Relaxed crystal structures

Ni6Sc2O9 (P-31m), relaxed in r2SCAN+U:
{"group": "P-31m", "cell": {"a": 5.218, "c": 7.237}, "sites": [["Sc", "2c", "1/3", "2/3", 0], ["Ni", "6k", 0.6735, 0, 0.3349], ["O", "6k", 0.3543, 0, 0.1739], ["O", "1b", 0, 0, 0.5], ["O", "2d", "1/3", "2/3", 0.5]]}

Ni7Sc2O10 (P-1), relaxed in r2SCAN+U:
{"group": "P-1", "cell": {"a": 5.124, "b": 5.238, "c": 7.931, "alpha": 109.76, "beta": 102.5, "gamma": 99.36}, "sites": [["Sc", "2i", 0.5007, 0.8114, 0.1054], ["Ni", "2i", 0.002, 0.5963, 0.1985], ["Ni", "2i", 0.4881, 0.3977, 0.3017], ["Ni", "2i", 0.0029, 0.2014, 0.3975], ["Ni", "1f", 0.5, 0, 0.5], ["O", "2i", 0.2606, 0.4204, 0.0507], ["O", "2i", 0.7337, 0.213, 0.1578], ["O", "2i", 0.2593, -0.0003, 0.2657], ["O", "2i", 0.7563, 0.7998, 0.3507], ["O", "2i", 0.247, 0.5968, 0.4493]]}

Ni7Co2O10 (P-1), relaxed in r2SCAN+U:
{"group": "P-1", "cell": {"a": 5.089, "b": 5.04, "c": 7.706, "alpha": 109.68, "beta": 102.45, "gamma": 99.07}, "sites": [["Co", "2i", 0.5013, 0.8043, 0.0974], ["Ni", "2i", 0.0003, 0.5928, 0.1926], ["Ni", "2i", 0.4899, 0.3945, 0.2965], ["Ni", "2i", -0.0001, 0.1941, 0.3876], ["Ni", "1f", 0.5, 0, 0.5], ["O", "2i", 0.2813, 0.4323, 0.0485], ["O", "2i", 0.7171, 0.1885, 0.1418], ["O", "2i", 0.2696, 0.9858, 0.2525], ["O", "2i", 0.7472, 0.8011, 0.3365], ["O", "2i", 0.2406, 0.5938, 0.4486]]}

Ni7Ga2O10 (P-1), relaxed in r2SCAN+U:
{"group": "P-1", "cell": {"a": 5.113, "b": 5.095, "c": 7.808, "alpha": 109.61, "beta": 102.5, "gamma": 99.06}, "sites": [["Ga", "2i", 0.4982, 0.8084, 0.099], ["Ni", "2i", 0.0025, 0.5953, 0.196], ["Ni", "2i", 0.4893, 0.398, 0.2995], ["Ni", "2i", 0.0023, 0.1965, 0.3929], ["Ni", "1f", 0.5, 0, 0.5], ["O", "2i", 0.2736, 0.4301, 0.0487], ["O", "2i", 0.7193, 0.1916, 0.1478], ["O", "2i", 0.2679, 0.9912, 0.2575], ["O", "2i", 0.7494, 0.8007, 0.3405], ["O", "2i", 0.2427, 0.5948, 0.4491]]}

Ni6Ga2O9 (P-31m), relaxed in r2SCAN+U:
{"group": "P-31m", "cell": {"a": 5.101, "c": 7.209}, "sites": [["Ga", "2c", "1/3", "2/3", 0], ["Ni", "6k", 0.6756, 0, 0.3313], ["O", "6k", 0.3659, 0, 0.1628], ["O", "1b", 0, 0, 0.5], ["O", "2d", "1/3", "2/3", 0.5]]}

Ni6Ga2O9 (R-3), relaxed in r2SCAN+U:
{"group": "R-3", "cell": {"a": 5.104, "c": 21.604}, "sites": [["Ga", "6c", 0, 0, 0.3332], ["Ni", "18f", 0.6771, -0.0019, 0.1104], ["O", "18f", 0.3668, 0, 0.0543], ["O", "6c", 0, 0, 0.167], ["O", "3b", 0, 0, 0.5]]}

Ni6In2O9 (R-3), relaxed in r2SCAN+U:
{"group": "R-3", "cell": {"a": 5.243, "c": 22.325}, "sites": [["In", "6c", 0, 0, 0.3333], ["Ni", "18f", 0.6739, -0.0015, 0.1135], ["O", "18f", 0.3564, 0.0002, 0.0614], ["O", "6c", 0, 0, 0.1661], ["O", "3b", 0, 0, 0.5]]}

Ni17Ga6O26 (P1), relaxed in r2SCAN+U:
{"group": "P1", "cell": {"a": 7.787, "b": 7.786, "c": 7.793, "alpha": 85.77, "beta": 85.81, "gamma": 85.84}, "sites": [["Ga", "1a", 0.125, 0.125, 0.125], ["Ga", "1a", 0.6869, 0.2315, 0.0704], ["Ga", "1a", 0.2289, 0.0709, 0.6932], ["Ga", "1a", 0.0731, 0.6923, 0.2234], ["Ga", "1a", 0.9233, 0.3066, 0.7814], ["Ga", "1a", 0.7809, 0.9264, 0.3017], ["Ni", "1a", 0.4173, 0.8188, 0.2652], ["Ni", "1a", 0.8415, 0.6158, 0.5395], ["Ni", "1a", 0.267, 0.4234, 0.8167], ["Ni", "1a", 0.5385, 0.8459, 0.6116], ["Ni", "1a", 0.962, 0.6616, 0.8861], ["Ni", "1a", 0.3756, 0.4592, 0.1453], ["Ni", "1a", 0.8163, 0.272, 0.4175], ["Ni", "1a", 0.6506, 0.8893, 0.9582], ["Ni", "1a", 0.4958, 0.4997, 0.4953], ["Ni", "1a", 0.1904, 0.7349, 0.5684], ["Ni", "1a", 0.6101, 0.5449, 0.8421], ["Ni", "1a", 0.4531, 0.1497, 0.3769], ["Ni", "1a", 0.8859, 0.964, 0.6536], ["Ni", "1a", 0.3045, 0.781, 0.9207], ["Ni", "1a", 0.7299, 0.5733, 0.1894], ["Ni", "1a", 0.1461, 0.3805, 0.4542], ["Ni", "1a", 0.5681, 0.195, 0.7292], ["O", "1a", 0.2051, 0.8939, 0.1385], ["O", "1a", 0.6315, 0.7168, 0.3968], ["O", "1a", 0.0501, 0.5121, 0.6817], ["O", "1a", 0.4899, 0.3351, 0.9407], ["O", "1a", 0.8901, 0.1369, 0.2067], ["O", "1a", 0.3305, 0.9448, 0.4898], ["O", "1a", 0.7508, 0.7549, 0.751], ["O", "1a", 0.1722, 0.5788, 0.0183], ["O", "1a", 0.5976, 0.3597, 0.2779], ["O", "1a", 0.0147, 0.1823, 0.5827], ["O", "1a", 0.4387, 0.9811, 0.8101], ["O", "1a", 0.8609, 0.7801, 0.1076], ["O", "1a", 0.2784, 0.6, 0.3575], ["O", "1a", 0.7124, 0.4014, 0.6304], ["O", "1a", 0.1324, 0.2106, 0.8916], ["O", "1a", 0.5819, 0.0189, 0.1763], ["O", "1a", 0.9681, 0.8193, 0.4321], ["O", "1a", 0.3996, 0.6305, 0.704], ["O", "1a", 0.8151, 0.4359, 0.9688], ["O", "1a", 0.2509, 0.2548, 0.2511], ["O", "1a", 0.6814, 0.0554, 0.5058], ["O", "1a", 0.1013, 0.8677, 0.7688], ["O", "1a", 0.517, 0.6793, 0.0569], ["O", "1a", 0.9405, 0.4949, 0.3316], ["O", "1a", 0.3558, 0.2826, 0.5962], ["O", "1a", 0.7744, 0.1131, 0.8613]]}

Ni9O10 (C2/m), relaxed in r2SCAN+U:
{"group": "C2/m", "cell": {"a": 5.106, "b": 14.584, "c": 5.092, "beta": 109.66}, "sites": [["Ni", "2d", 0, 0.5, 0.5], ["Ni", "4g", 0, 0.1949, 0], ["Ni", "4g", 0, 0.4019, 0], ["Ni", "4h", 0, 0.0977, 0.5], ["Ni", "4h", 0, 0.2986, 0.5], ["O", "4i", 0.7235, 0, 0.2764], ["O", "8j", 0.2719, 0.1042, 0.2697], ["O", "8j", 0.2563, 0.299, 0.25]]}

Ni7Ga2O10 (P1), relaxed in r2SCAN+U:
{"group": "P1", "cell": {"a": 7.798, "b": 7.791, "c": 12.146, "alpha": 100.68, "beta": 92.48, "gamma": 86.09}, "sites": [["Ga", "1a", 0.1375, 0.156, 0.081], ["Ga", "1a", 0.7063, 0.2477, 0.048], ["Ga", "1a", 0.0962, 0.7553, 0.1505], ["Ga", "1a", 0.9554, 0.1281, 0.4253], ["Ga", "1a", 0.2967, 0.2482, 0.4479], ["Ga", "1a", 0.1932, -0.0008, 0.805], ["Ga", "1a", 0.5428, 0.1245, 0.8296], ["Ga", "1a", 0.9529, 0.625, 0.9298], ["Ni", "1a", 0.3917, 0.4928, 0.0945], ["Ni", "1a", 0.7491, 0.6203, 0.1254], ["Ni", "1a", 0.448, 0.8857, 0.1742], ["Ni", "1a", 0.809, -0.0005, 0.1973], ["Ni", "1a", 0.4927, 0.2419, 0.243], ["Ni", "1a", 0.8601, 0.3756, 0.2711], ["Ni", "1a", 0.1928, 0.4933, 0.2943], ["Ni", "1a", 0.5487, 0.6235, 0.3222], ["Ni", "1a", 0.8983, 0.7491, 0.3519], ["Ni", "1a", 0.2511, 0.8743, 0.3703], ["Ni", "1a", 0.6035, -0.0009, 0.4001], ["Ni", "1a", 0.6491, 0.374, 0.4724], ["Ni", "1a", 0.0013, 0.4993, 0.5038], ["Ni", "1a", 0.3513, 0.6259, 0.5225], ["Ni", "1a", 0.7007, 0.7486, 0.5502], ["Ni", "1a", 0.0527, 0.8786, 0.5767], ["Ni", "1a", 0.3951, 0.0024, 0.6003], ["Ni", "1a", 0.7596, 0.1269, 0.6278], ["Ni", "1a", 0.4437, 0.3721, 0.6744], ["Ni", "1a", 0.8062, 0.4919, 0.6988], ["Ni", "1a", 0.1497, 0.6119, 0.7217], ["Ni", "1a", 0.5006, 0.7442, 0.747], ["Ni", "1a", 0.852, 0.8728, 0.7784], ["Ni", "1a", 0.9032, 0.2485, 0.8516], ["Ni", "1a", 0.2471, 0.3743, 0.8791], ["Ni", "1a", 0.5972, 0.5036, 0.8988], ["Ni", "1a", 0.2994, 0.7603, 0.9508], ["Ni", "1a", 0.6477, 0.8772, 0.9776], ["O", "1a", 0.1707, 0.5832, 0.012], ["O", "1a", 0.5221, 0.6913, 0.0387], ["O", "1a", 0.8789, 0.7926, 0.0614], ["O", "1a", 0.2206, 0.9288, 0.0927], ["O", "1a", 0.5954, 0.0656, 0.113], ["O", "1a", 0.9137, 0.1929, 0.1334], ["O", "1a", 0.2781, 0.317, 0.163], ["O", "1a", 0.6263, 0.4275, 0.1814], ["O", "1a", 0.9759, 0.5797, 0.2162], ["O", "1a", 0.3162, 0.6879, 0.2316], ["O", "1a", 0.6701, 0.8114, 0.2616], ["O", "1a", 0.0186, 0.9309, 0.2903], ["O", "1a", 0.3865, 0.0679, 0.3221], ["O", "1a", 0.7418, 0.1843, 0.3389], ["O", "1a", 0.0754, 0.3123, 0.3734], ["O", "1a", 0.4206, 0.4289, 0.3847], ["O", "1a", 0.7714, 0.5615, 0.4104], ["O", "1a", 0.1265, 0.6879, 0.4382], ["O", "1a", 0.4774, 0.8111, 0.4624], ["O", "1a", 0.8321, 0.947, 0.4883], ["O", "1a", 0.1748, 0.0613, 0.4992], ["O", "1a", 0.5142, 0.1885, 0.5356], ["O", "1a", 0.8653, 0.3067, 0.5537], ["O", "1a", 0.2375, 0.4376, 0.578], ["O", "1a", 0.5785, 0.5607, 0.6128], ["O", "1a", 0.9235, 0.6853, 0.637], ["O", "1a", 0.2723, 0.8195, 0.6659], ["O", "1a", 0.6237, 0.9429, 0.6897], ["O", "1a", 0.9794, 0.0491, 0.7205], ["O", "1a", 0.3358, 0.1758, 0.7483], ["O", "1a", 0.671, 0.3046, 0.7616], ["O", "1a", 0.0182, 0.4512, 0.8023], ["O", "1a", 0.3735, 0.5586, 0.8109], ["O", "1a", 0.7342, 0.6866, 0.8415], ["O", "1a", 0.0805, 0.8017, 0.8541], ["O", "1a", 0.4241, 0.9314, 0.8753], ["O", "1a", 0.7514, 0.0712, 0.9098], ["O", "1a", 0.1273, 0.18, 0.9298], ["O", "1a", 0.4888, 0.3142, 0.9592], ["O", "1a", 0.8132, 0.4377, 0.9831]]}

Ni7Ga2O10 (P-1), relaxed in HSE06:
{"group": "P-1", "cell": {"a": 5.101, "b": 5.093, "c": 7.804, "alpha": 109.59, "beta": 102.51, "gamma": 99.1}, "sites": [["Ga", "2i", 0.4981, 0.8084, 0.0992], ["Ni", "2i", 0.0027, 0.5958, 0.1964], ["Ni", "2i", 0.4878, 0.397, 0.2988], ["Ni", "2i", 0.0023, 0.197, 0.3935], ["Ni", "1f", 0.5, 0, 0.5], ["O", "2i", 0.2732, 0.4312, 0.0486], ["O", "2i", 0.7181, 0.1918, 0.1482], ["O", "2i", 0.2678, 0.991, 0.2583], ["O", "2i", 0.7497, 0.8008, 0.3405], ["O", "2i", 0.2429, 0.5946, 0.4491]]}

Ni7Ga2O10 (Cm), relaxed in r2SCAN+U:
{"group": "Cm", "cell": {"a": 10.226, "b": 5.905, "c": 24.281, "beta": 98.21}, "sites": [["Ga", "2a", 0, 0, 0], ["Ga", "2a", 0.6742, 0, 0.0256], ["Ga", "2a", 0.3162, 0, 0.9731], ["Ga", "2a", 0.3952, 0, 0.1953], ["Ga", "2a", 0.5929, 0, 0.2935], ["Ga", "2a", 0.7929, 0, 0.3961], ["Ga", "2a", 0.5946, 0, 0.7992], ["Ga", "2a", 0.7916, 0, 0.9032], ["Ni", "2a", 0.1999, 0, 0.096], ["Ni", "4b", 0.9452, 0.2551, 0.0959], ["Ni", "2a", 0.8985, 0, 0.1953], ["Ni", "4b", 0.6465, 0.2524, 0.1949], ["Ni", "4b", 0.3445, 0.2489, 0.2951], ["Ni", "2a", 0.2876, 0, 0.3929], ["Ni", "4b", 0.0431, 0.2454, 0.3947], ["Ni", "2a", 0.4929, 0, 0.4965], ["Ni", "2a", -0.006, 0, 0.4972], ["Ni", "4b", 0.743, 0.2515, 0.4974], ["Ni", "2a", 0.1937, 0, 0.5978], ["Ni", "2a", 0.6937, 0, 0.5978], ["Ni", "4b", 0.4438, 0.2499, 0.5978], ["Ni", "2a", 0.8946, 0, 0.6991], ["Ni", "2a", 0.3933, 0, 0.6985], ["Ni", "4b", 0.1446, 0.2483, 0.6983], ["Ni", "2a", 0.0992, 0, 0.8028], ["Ni", "4b", 0.8447, 0.2535, 0.8011], ["Ni", "4b", 0.5451, 0.2452, 0.9006], ["O", "2a", 0.8569, 0, 0.0456], ["O", "2a", 0.3469, 0, 0.0487], ["O", "4b", 0.092, 0.2376, 0.0458], ["O", "2a", 0.5385, 0, 0.1508], ["O", "2a", 0.0468, 0, 0.1469], ["O", "4b", 0.8035, 0.2606, 0.1506], ["O", "2a", 0.2573, 0, 0.2444], ["O", "2a", 0.741, 0, 0.2502], ["O", "4b", 0.4944, 0.2295, 0.2473], ["O", "2a", 0.9334, 0, 0.3522], ["O", "2a", 0.4493, 0, 0.3465], ["O", "4b", 0.1965, 0.2719, 0.3499], ["O", "2a", 0.6477, 0, 0.447], ["O", "2a", 0.1439, 0, 0.4473], ["O", "4b", 0.89, 0.2462, 0.4464], ["O", "2a", 0.3441, 0, 0.5477], ["O", "2a", 0.8439, 0, 0.5479], ["O", "4b", 0.5931, 0.2494, 0.5475], ["O", "2a", 0.0435, 0, 0.6483], ["O", "2a", 0.5437, 0, 0.6481], ["O", "4b", 0.2945, 0.2506, 0.6485], ["O", "2a", 0.7398, 0, 0.7489], ["O", "2a", 0.2437, 0, 0.7487], ["O", "4b", -0.0024, 0.2538, 0.7495], ["O", "2a", 0.4541, 0, 0.8436], ["O", "2a", 0.9383, 0, 0.8497], ["O", "4b", 0.6912, 0.2279, 0.846], ["O", "2a", 0.1333, 0, 0.9473], ["O", "2a", 0.6476, 0, 0.9452], ["O", "4b", 0.3938, 0.2659, 0.9459]]}

Ni7Ga2O10 (P21/m), relaxed in r2SCAN+U:
{"group": "P2_1/m", "cell": {"a": 8.859, "b": 5.891, "c": 14.411, "beta": 105.89}, "sites": [["Ga", "2e", 0.0998, 0.25, 0.9734], ["Ga", "2e", 0.9069, 0.25, 0.1488], ["Ga", "2e", 0.7089, 0.25, 0.9499], ["Ga", "2e", 0.5008, 0.25, 0.7504], ["Ni", "4f", 0.5985, -0.0061, 0.0972], ["Ni", "4f", 0.1953, 0.002, 0.1966], ["Ni", "4f", 0.8025, -0.0028, 0.2962], ["Ni", "4f", 0.3984, 0.0018, 0.4], ["Ni", "2c", 0, 0, 0.5], ["Ni", "2e", 0.4941, 0.25, 0.2431], ["Ni", "2e", 0.1012, 0.25, 0.3508], ["Ni", "2e", 0.7002, 0.25, 0.4492], ["Ni", "2e", 0.2984, 0.25, 0.5499], ["Ni", "2e", 0.9052, 0.25, 0.6562], ["O", "4f", 0.7999, 0.0155, 0.0509], ["O", "4f", 0.401, -0.0204, 0.154], ["O", "4f", 0.0014, 0.0184, 0.2497], ["O", "4f", 0.5959, -0.0051, 0.3461], ["O", "4f", 0.2004, -0.0029, 0.4505], ["O", "2e", 0.5232, 0.25, -0.0041], ["O", "2e", 0.0943, 0.25, 0.1024], ["O", "2e", 0.7074, 0.25, 0.1956], ["O", "2e", 0.303, 0.25, 0.2989], ["O", "2e", 0.8973, 0.25, 0.3997], ["O", "2e", 0.4996, 0.25, 0.5001], ["O", "2e", 0.0997, 0.25, 0.6014], ["O", "2e", 0.6952, 0.25, 0.7006], ["O", "2e", 0.3156, 0.25, 0.7966], ["O", "2e", 0.8902, 0.25, 0.8997]]}
